Relaxed structures: I-42d CuInS2(101) on F-43m InAs(110)

3 cells of CuInS2(101) on 4 of InAs(110), with [13-1] along [1-1-1]; the film is strained by +4.4% and −1.7% in the plane and −1.7% along its normal. The learned potential PET-MAD placed the film on the substrate, for up to three pairs of terminations. DFT then relaxed up to 6 Å on each side of the interface, with the rest of the substrate held and the rest of the film rigid, and the same atoms of each slab alone.

The interface (44 As, 30 Cu, 74 In and 60 S atoms), relaxed in r2SCAN+rVV10:
208
Lattice="8.6093 6.0877 0 -8.6093 6.0877 0 0 0 60.48" pbc="T T F"
As -2.147 1.722 6.86
As 2.158 1.722 6.86
As -2.147 7.81 6.86
As 2.158 7.81 6.86
In 0.003 0.433 7.592
In -4.302 6.521 7.592
In 0.003 6.521 7.592
In 4.307 6.521 7.592
In -2.143 3.034 9.171
In 2.162 3.034 9.171
In -2.143 9.122 9.171
In 2.162 9.122 9.171
As -4.296 4.554 9.293
As 0.009 4.555 9.293
As 4.314 4.554 9.293
As 0.009 10.642 9.293
In 0.003 0.021 11.446
As -2.148 1.553 11.387
As 2.156 1.553 11.387
In -4.301 6.109 11.446
In 0.003 6.109 11.446
In 4.308 6.109 11.446
As -2.148 7.641 11.387
As 2.156 7.641 11.387
In -2.152 3.044 13.563
In 2.152 3.044 13.563
As -4.305 4.566 13.563
As 0 4.566 13.563
As 4.305 4.566 13.563
In -2.152 9.132 13.563
In 2.152 9.132 13.563
As 0 10.653 13.563
In 0 0 15.715
As -2.152 1.522 15.715
As 2.152 1.522 15.715
In -4.305 6.088 15.715
In 0 6.088 15.715
In 4.305 6.088 15.715
As -2.152 7.61 15.715
As 2.152 7.61 15.715
In -2.152 3.044 17.867
In 2.152 3.044 17.867
As -4.305 4.566 17.867
As 0 4.566 17.867
As 4.305 4.566 17.867
In -2.152 9.132 17.867
In 2.152 9.132 17.867
As 0 10.653 17.867
In 0 0 20.02
As -2.152 1.522 20.02
As 2.152 1.522 20.02
In -4.305 6.088 20.02
In 0 6.088 20.02
In 4.305 6.088 20.02
As -2.152 7.61 20.02
As 2.152 7.61 20.02
In -2.152 3.044 22.172
In 2.152 3.044 22.172
As -4.305 4.566 22.172
As 0 4.566 22.172
As 4.305 4.566 22.172
In -2.152 9.132 22.172
In 2.152 9.132 22.172
As 0 10.653 22.172
In 0.04 0.034 24.271
As -2.119 1.531 24.313
In -4.324 6.127 24.283
In 4.341 6.08 24.324
As 2.158 7.529 24.259
As -2.159 7.612 24.347
As 2.152 1.595 24.362
In -0.021 6.043 24.402
As -4.243 4.464 26.334
In 2.204 9.083 26.347
As 0.012 10.492 26.258
In -2.023 3.057 26.463
As 4.229 4.654 26.523
In -2.274 9.21 26.455
In 2.133 3.001 26.636
As 0.026 4.687 26.721
In -8.317 5.945 28.294
In -4.325 6.115 28.316
As -1.875 1.342 28.448
As 2.248 7.691 28.583
In 4.415 6.176 28.727
As -2.374 7.834 28.712
In -0.133 6.438 28.827
As -6.441 7.609 28.794
S 3.314 4.388 30.21
S -2.793 4.644 30.214
S -0.054 10.395 30.253
In -1.522 2.551 30.756
In -3.775 8.581 30.892
In 1.742 8.776 30.892
S 0.21 6.779 31.513
S 5.685 6.814 31.716
S -5.449 6.903 31.706
In 1.77 4.912 32.105
In -4.024 5.03 32.298
In -1.259 11.185 32.255
S 0.163 3.06 32.641
S 3.089 9.201 32.922
S -2.535 9.166 32.965
Cu 1.649 1.415 33.315
Cu -1.128 7.364 33.319
Cu 4.454 7.425 33.512
S 3.24 5.538 34.01
S 0.419 11.746 33.992
S -2.389 5.575 34.065
Cu -1.062 3.718 34.495
Cu 4.58 3.736 34.587
Cu 1.656 9.899 34.593
S -5.512 8.116 35.04
S 0.26 8.113 35.026
S -2.606 2.047 35.056
In -4.061 6.229 35.802
In 1.678 6.229 35.802
In 7.418 6.229 35.802
S -5.635 4.392 36.398
S 0.104 4.392 36.398
S 5.844 4.392 36.398
In 1.68 2.556 36.998
In -1.19 8.643 36.998
In 4.55 8.643 36.998
S 0.244 0.674 37.762
S -2.625 6.761 37.762
S 3.114 6.761 37.762
Cu -6.928 5.002 38.211
Cu -1.189 5.002 38.211
Cu 4.551 5.002 38.211
S -2.487 3.196 38.82
S 3.253 3.196 38.82
S 0.383 9.284 38.82
Cu -1.195 1.385 39.429
Cu -4.065 7.472 39.429
Cu 1.675 7.472 39.429
S -5.496 5.717 39.877
S 0.243 5.717 39.877
S 5.983 5.717 39.877
In -4.061 3.832 40.643
In 1.678 3.832 40.643
In -1.192 9.919 40.643
S 0.104 1.995 41.239
S -2.766 8.083 41.239
S 2.974 8.083 41.239
In -6.929 6.246 41.839
In -1.19 6.246 41.839
In 4.55 6.246 41.839
S -2.625 4.364 42.603
S 3.114 4.364 42.603
S 0.244 10.452 42.603
Cu -1.189 2.605 43.052
Cu -4.059 8.693 43.052
Cu 1.681 8.693 43.052
S -5.356 6.887 43.661
S 0.383 6.887 43.661
S 6.123 6.887 43.661
Cu -4.065 5.075 44.27
Cu 1.674 5.075 44.27
Cu -1.195 11.163 44.27
S 0.243 3.319 44.718
S -2.626 9.407 44.718
S 3.113 9.407 44.718
In 1.678 1.434 45.485
In -1.192 7.522 45.485
In 4.548 7.522 45.485
S -2.765 5.686 46.08
S 2.974 5.686 46.08
S 0.104 11.774 46.08
In -1.19 3.849 46.68
In 4.55 3.849 46.68
In 1.68 9.937 46.68
S -2.625 1.967 47.445
S -5.495 8.055 47.445
S 0.244 8.055 47.445
Cu -4.059 6.295 47.894
Cu 1.681 6.295 47.894
Cu 7.42 6.295 47.894
S -5.356 4.49 48.502
S 0.383 4.49 48.502
S 6.123 4.489 48.502
Cu 1.675 2.685 49.124
Cu -1.195 8.772 49.124
Cu 4.544 8.772 49.124
S 0.23 0.938 49.551
S -2.639 7.025 49.551
S 3.1 7.025 49.551
In -6.933 5.166 50.307
In -1.193 5.166 50.307
In 4.546 5.166 50.307
S -2.694 3.262 50.894
S 3.045 3.262 50.894
S 0.176 9.35 50.894
In -1.081 1.469 51.634
In -3.951 7.556 51.634
In 1.788 7.556 51.634
S -5.353 5.535 52.215
S 0.387 5.535 52.215
S 6.127 5.535 52.215
Cu -4.351 3.392 52.364
Cu 1.388 3.392 52.364
Cu -1.481 9.48 52.364
Cu -6.909 6.793 52.991
Cu -1.17 6.793 52.991
Cu 4.57 6.793 52.991
S 0.181 2.049 53.638
S -2.689 8.136 53.638
S 3.051 8.136 53.638

The strained slab of I-42d CuInS2(101) alone (30 Cu, 30 In and 60 S atoms), relaxed in r2SCAN+rVV10:
120
Lattice="8.6093 6.0877 0 -8.6093 6.0877 0 0 0 38.4" pbc="T T F"
S -2.568 4.535 7.502
S 3.172 4.535 7.502
S 0.301 10.622 7.502
S -5.671 6.831 8.707
S 0.069 6.831 8.707
S 5.808 6.83 8.707
In -1.557 2.81 8.78
In -4.426 8.898 8.779
In 1.313 8.898 8.779
In -4.055 5.108 9.332
In 1.685 5.108 9.332
In -1.185 11.195 9.332
S 0.382 3.118 10.217
S -2.488 9.206 10.217
S 3.252 9.206 10.217
Cu 1.781 1.286 10.611
Cu -1.089 7.373 10.611
Cu 4.651 7.373 10.611
S -2.481 5.635 11.24
S 3.259 5.635 11.24
S 0.389 11.722 11.239
Cu -1.174 3.82 11.79
Cu 4.566 3.82 11.79
Cu 1.696 9.907 11.79
S -2.591 2.053 12.31
S -5.46 8.14 12.31
S 0.279 8.14 12.31
In -4.043 6.247 13.063
In 1.696 6.247 13.063
In 7.436 6.247 13.063
S -5.617 4.411 13.658
S 0.123 4.411 13.658
S 5.862 4.411 13.658
In 1.698 2.574 14.258
In -1.171 8.662 14.258
In 4.568 8.662 14.258
S 0.263 0.692 15.023
S -2.607 6.78 15.023
S 3.132 6.78 15.023
Cu -6.91 5.02 15.472
Cu -1.171 5.02 15.472
Cu 4.569 5.02 15.472
S -2.468 3.214 16.08
S 3.271 3.214 16.08
S 0.401 9.302 16.08
Cu -1.177 1.403 16.689
Cu -4.047 7.49 16.689
Cu 1.693 7.49 16.689
S -5.478 5.735 17.137
S 0.262 5.735 17.137
S 6.001 5.735 17.137
In -4.043 3.85 17.904
In 1.696 3.85 17.904
In -1.173 9.937 17.904
S 0.123 2.014 18.5
S -2.747 8.101 18.5
S 2.992 8.101 18.5
In -6.911 6.264 19.1
In -1.171 6.264 19.1
In 4.568 6.264 19.1
S -2.607 4.383 19.864
S 3.132 4.383 19.864
S 0.263 10.47 19.864
Cu -1.171 2.623 20.313
Cu -4.04 8.711 20.313
Cu 1.699 8.711 20.313
S -5.338 6.905 20.922
S 0.401 6.905 20.922
S 6.141 6.905 20.922
Cu -4.047 5.093 21.531
Cu 1.693 5.093 21.531
Cu -1.177 11.181 21.531
S 0.262 3.338 21.979
S -2.608 9.425 21.979
S 3.131 9.425 21.979
In 1.696 1.453 22.745
In -1.173 7.54 22.745
In 4.566 7.54 22.745
S -2.747 5.704 23.341
S 2.992 5.704 23.341
S 0.123 11.792 23.341
In -1.171 3.867 23.941
In 4.568 3.867 23.941
In 1.698 9.955 23.941
S -2.607 1.985 24.705
S -5.477 8.073 24.705
S 0.263 8.073 24.705
Cu -4.04 6.314 25.154
Cu 1.699 6.314 25.154
Cu 7.439 6.314 25.154
S -5.338 4.508 25.763
S 0.401 4.508 25.763
S 6.141 4.508 25.763
Cu 1.693 2.703 26.384
Cu -1.177 8.791 26.384
Cu 4.563 8.791 26.384
S 0.249 0.956 26.811
S -2.621 7.043 26.811
S 3.119 7.043 26.811
In -6.914 5.184 27.567
In -1.175 5.184 27.567
In 4.565 5.184 27.567
S -2.676 3.28 28.154
S 3.064 3.28 28.154
S 0.194 9.368 28.154
In -1.063 1.487 28.894
In -3.933 7.575 28.894
In 1.807 7.575 28.894
S -5.334 5.554 29.475
S 0.405 5.554 29.475
S 6.145 5.554 29.475
Cu -4.333 3.41 29.624
Cu 1.407 3.41 29.624
Cu -1.463 9.498 29.624
Cu -6.891 6.811 30.252
Cu -1.152 6.811 30.252
Cu 4.588 6.811 30.252
S 0.199 2.067 30.898
S -2.671 8.155 30.898
S 3.069 8.155 30.898

The interface (44 As, 30 Cu, 74 In and 60 S atoms), relaxed in r2SCAN+rVV10:
208
Lattice="8.6093 6.0877 0 -8.6093 6.0877 0 0 0 60.48" pbc="T T F"
As -2.147 1.722 6.825
As 2.158 1.722 6.825
As -2.147 7.81 6.825
As 2.158 7.81 6.825
In 0.003 0.433 7.557
In -4.302 6.521 7.557
In 0.003 6.521 7.557
In 4.307 6.521 7.557
In -2.143 3.034 9.136
In 2.162 3.034 9.136
In -2.143 9.122 9.136
In 2.162 9.122 9.136
As -4.296 4.554 9.259
As 0.009 4.555 9.259
As 4.314 4.554 9.259
As 0.009 10.642 9.259
In 0.003 0.021 11.411
As -2.148 1.553 11.352
As 2.156 1.553 11.352
In -4.301 6.109 11.411
In 0.003 6.109 11.411
In 4.308 6.109 11.411
As -2.148 7.641 11.352
As 2.156 7.641 11.352
In -2.152 3.044 13.528
In 2.152 3.044 13.528
As -4.305 4.566 13.528
As 0 4.566 13.528
As 4.305 4.566 13.528
In -2.152 9.132 13.528
In 2.152 9.132 13.528
As 0 10.653 13.528
In 0 0 15.68
As -2.152 1.522 15.68
As 2.152 1.522 15.68
In -4.305 6.088 15.68
In 0 6.088 15.68
In 4.305 6.088 15.68
As -2.152 7.61 15.68
As 2.152 7.61 15.68
In -2.152 3.044 17.833
In 2.152 3.044 17.833
As -4.305 4.566 17.833
As 0 4.566 17.833
As 4.305 4.566 17.833
In -2.152 9.132 17.833
In 2.152 9.132 17.833
As 0 10.653 17.833
In 0 0 19.985
As -2.152 1.522 19.985
As 2.152 1.522 19.985
In -4.305 6.088 19.985
In 0 6.088 19.985
In 4.305 6.088 19.985
As -2.152 7.61 19.985
As 2.152 7.61 19.985
In -2.152 3.044 22.137
In 2.152 3.044 22.137
As -4.305 4.566 22.137
As 0 4.566 22.137
As 4.305 4.566 22.137
In -2.152 9.132 22.137
In 2.152 9.132 22.137
As 0 10.653 22.137
In 0.018 0.05 24.244
In 4.298 6.167 24.217
As -2.172 7.573 24.239
As -2.139 1.566 24.343
As 2.166 1.565 24.326
In -0.026 6.041 24.315
In -4.331 6.051 24.299
As 2.105 7.598 24.264
In -2.187 9.256 26.247
As 4.265 4.645 26.332
As 0.023 10.652 26.34
As -4.322 4.405 26.42
In 2.166 3.077 26.524
As -0.042 4.563 26.531
In 2.069 9.027 26.471
In -2.123 2.945 26.64
In -4.358 6.421 28.027
In -8.46 6.153 28.406
In 4.163 6.192 28.427
In -0.263 6.391 28.423
As -2.335 7.953 28.458
As 2.02 7.658 28.716
As 2.201 1.683 28.765
As 6.52 7.468 28.834
Cu -2.963 9.301 30.236
Cu -1.081 2.828 30.425
S -1.703 4.994 30.384
Cu 2.316 9.27 30.352
S 4.391 4.967 30.648
S 1.115 11.102 30.555
Cu 5.632 7.061 31.13
Cu -6.347 6.89 31.222
S 0.89 2.589 31.642
Cu -0.629 6.513 31.586
S 4.048 8.683 31.647
S -1.618 8.536 31.864
In 2.552 4.389 32.216
In -3.188 4.564 32.331
In -0.341 10.58 32.466
S -4.846 6.368 32.861
S 1.073 6.251 32.983
S 6.695 6.335 33.025
In 2.558 8.173 33.581
In -0.406 2.12 33.691
In -3.277 8.149 33.659
S 3.896 3.949 34.313
S -1.834 4.024 34.373
S 1.131 10.038 34.395
Cu -6.039 5.73 34.754
Cu -0.309 5.721 34.764
Cu 5.362 5.673 34.799
S 1.23 1.428 35.419
S -1.639 7.516 35.419
S 4.1 7.516 35.419
Cu -3.218 3.239 36.028
Cu 2.522 3.239 36.028
Cu -0.348 9.327 36.028
S -4.649 4.995 36.475
S 1.091 4.995 36.475
S 6.83 4.995 36.475
In -0.344 0.792 37.242
In -3.214 6.88 37.242
In 2.526 6.88 37.242
S -1.918 2.628 37.838
S -4.788 8.716 37.838
S 0.952 8.716 37.838
In -6.082 4.465 38.438
In -0.342 4.465 38.438
In 5.397 4.465 38.438
S -7.517 6.347 39.202
S -1.778 6.347 39.202
S 3.962 6.347 39.202
Cu 2.528 2.019 39.651
Cu -0.341 8.107 39.651
Cu 5.398 8.107 39.651
S -4.509 3.825 40.26
S 1.23 3.825 40.26
S -1.639 9.913 40.26
Cu -3.218 5.637 40.869
Cu 2.522 5.636 40.869
Cu -0.348 11.724 40.869
S -1.779 1.304 41.317
S -4.649 7.392 41.317
S 1.091 7.392 41.317
In -0.344 3.19 42.084
In -3.214 9.277 42.084
In 2.526 9.277 42.084
S -1.918 5.026 42.679
S 3.821 5.026 42.679
S 0.952 11.113 42.679
In -6.082 6.863 43.279
In -0.342 6.863 43.279
In 5.397 6.862 43.279
S 1.092 2.657 44.044
S -1.778 8.744 44.044
S 3.962 8.744 44.044
Cu -3.211 4.416 44.493
Cu 2.528 4.416 44.493
Cu -0.341 10.504 44.493
S -4.509 6.222 45.101
S 1.23 6.222 45.101
S 6.97 6.222 45.101
Cu -0.348 1.946 45.71
Cu -3.218 8.034 45.71
Cu 2.522 8.034 45.71
S -1.779 3.702 46.158
S 3.961 3.702 46.158
S 1.091 9.789 46.158
In -6.084 5.587 46.925
In -0.344 5.587 46.925
In 5.395 5.587 46.925
S 0.952 1.335 47.521
S -1.918 7.423 47.521
S 3.821 7.423 47.521
In -3.212 3.172 48.121
In 2.527 3.172 48.121
In -0.342 9.26 48.121
S -4.631 5.064 48.872
S 1.108 5.064 48.872
S 6.848 5.064 48.872
Cu -0.344 0.746 49.385
Cu -3.214 6.834 49.385
Cu 2.525 6.834 49.385
S -1.65 2.559 49.944
S -4.52 8.646 49.944
S 1.22 8.646 49.944
Cu -6.005 4.302 50.574
Cu -0.265 4.302 50.574
Cu 5.474 4.302 50.574
S -7.4 6.132 50.96
S -1.66 6.132 50.96
S 4.079 6.132 50.96
In 2.517 2.03 51.848
In -0.353 8.117 51.848
In 5.386 8.117 51.848
In -3.597 5.82 52.399
In 2.143 5.82 52.399
In 7.882 5.82 52.399
S -4.84 3.753 52.471
S 0.9 3.753 52.471
S -1.97 9.841 52.471
S -1.734 1.456 53.679
S -4.603 7.543 53.679
S 1.136 7.543 53.679

The strained slab of I-42d CuInS2(101) alone (30 Cu, 30 In and 60 S atoms), relaxed in r2SCAN+rVV10:
120
Lattice="8.6093 6.0877 0 -8.6093 6.0877 0 0 0 38.4" pbc="T T F"
S -1.85 5.073 7.503
S 3.889 5.074 7.501
S 1.019 11.16 7.502
Cu -0.327 3.719 8.105
Cu -3.197 9.809 8.104
Cu 2.543 9.807 8.105
Cu -6.389 6.414 8.779
Cu -0.651 6.416 8.779
Cu 5.091 6.412 8.778
S 1.214 2.462 8.907
S 4.084 8.55 8.907
S -1.657 8.551 8.907
In -3.111 4.467 9.507
In 2.629 4.467 9.506
In -0.241 10.555 9.507
S -4.734 6.256 10.231
S 1.006 6.256 10.23
S 6.746 6.256 10.231
In -0.356 2.075 10.831
In -3.227 8.162 10.831
In 2.514 8.162 10.831
S -1.807 3.934 11.587
S 3.932 3.934 11.586
S 1.063 10.021 11.587
Cu -6.094 5.68 12.013
Cu -0.354 5.68 12.013
Cu 5.385 5.68 12.013
S 1.219 1.406 12.638
S -1.651 7.494 12.638
S 4.089 7.494 12.638
Cu -3.229 3.217 13.247
Cu 2.51 3.217 13.247
Cu -0.359 9.305 13.247
S -4.66 4.973 13.695
S 1.079 4.973 13.695
S 6.819 4.973 13.695
In -0.356 0.77 14.462
In -3.226 6.858 14.462
In 2.514 6.858 14.462
S -1.93 2.607 15.058
S -4.799 8.694 15.058
S 0.94 8.694 15.058
In -6.093 4.443 15.658
In -0.354 4.443 15.658
In 5.386 4.443 15.658
S -7.529 6.325 16.422
S -1.789 6.325 16.422
S 3.95 6.325 16.422
Cu 2.517 1.997 16.871
Cu -0.353 8.085 16.871
Cu 5.386 8.085 16.871
S -4.521 3.803 17.48
S 1.219 3.803 17.48
S -1.651 9.891 17.48
Cu -3.229 5.614 18.089
Cu 2.51 5.614 18.089
Cu -0.359 11.702 18.089
S -1.791 1.282 18.536
S -4.66 7.37 18.536
S 1.079 7.37 18.536
In -0.356 3.167 19.303
In -3.226 9.255 19.303
In 2.514 9.255 19.303
S -1.93 5.004 19.899
S 3.81 5.004 19.899
S 0.94 11.091 19.899
In -6.093 6.84 20.499
In -0.354 6.84 20.499
In 5.386 6.84 20.499
S 1.08 2.635 21.263
S -1.789 8.722 21.263
S 3.95 8.722 21.263
Cu -3.223 4.394 21.712
Cu 2.517 4.394 21.712
Cu -0.353 10.482 21.712
S -4.521 6.2 22.321
S 1.219 6.2 22.321
S 6.958 6.2 22.321
Cu -0.359 1.924 22.93
Cu -3.229 8.012 22.93
Cu 2.51 8.012 22.93
S -1.791 3.68 23.378
S 3.949 3.68 23.378
S 1.079 9.767 23.378
In -6.095 5.565 24.145
In -0.356 5.565 24.145
In 5.384 5.565 24.145
S 0.94 1.313 24.74
S -1.93 7.401 24.74
S 3.81 7.401 24.74
In -3.224 3.15 25.34
In 2.516 3.15 25.34
In -0.354 9.238 25.34
S -4.643 5.042 26.091
S 1.097 5.042 26.091
S 6.836 5.042 26.091
Cu -0.356 0.724 26.605
Cu -3.226 6.812 26.605
Cu 2.514 6.812 26.605
S -1.662 2.537 27.164
S -4.532 8.624 27.164
S 1.208 8.624 27.164
Cu -6.016 4.28 27.793
Cu -0.277 4.28 27.793
Cu 5.463 4.28 27.793
S -7.411 6.11 28.18
S -1.672 6.11 28.18
S 4.068 6.11 28.18
In 2.505 2.007 29.068
In -0.365 8.095 29.068
In 5.375 8.095 29.068
In -3.608 5.798 29.618
In 2.131 5.798 29.618
In 7.871 5.798 29.618
S -4.851 3.731 29.691
S 0.888 3.731 29.691
S -1.982 9.819 29.691
S -1.745 1.434 30.899
S -4.615 7.521 30.899
S 1.125 7.521 30.899
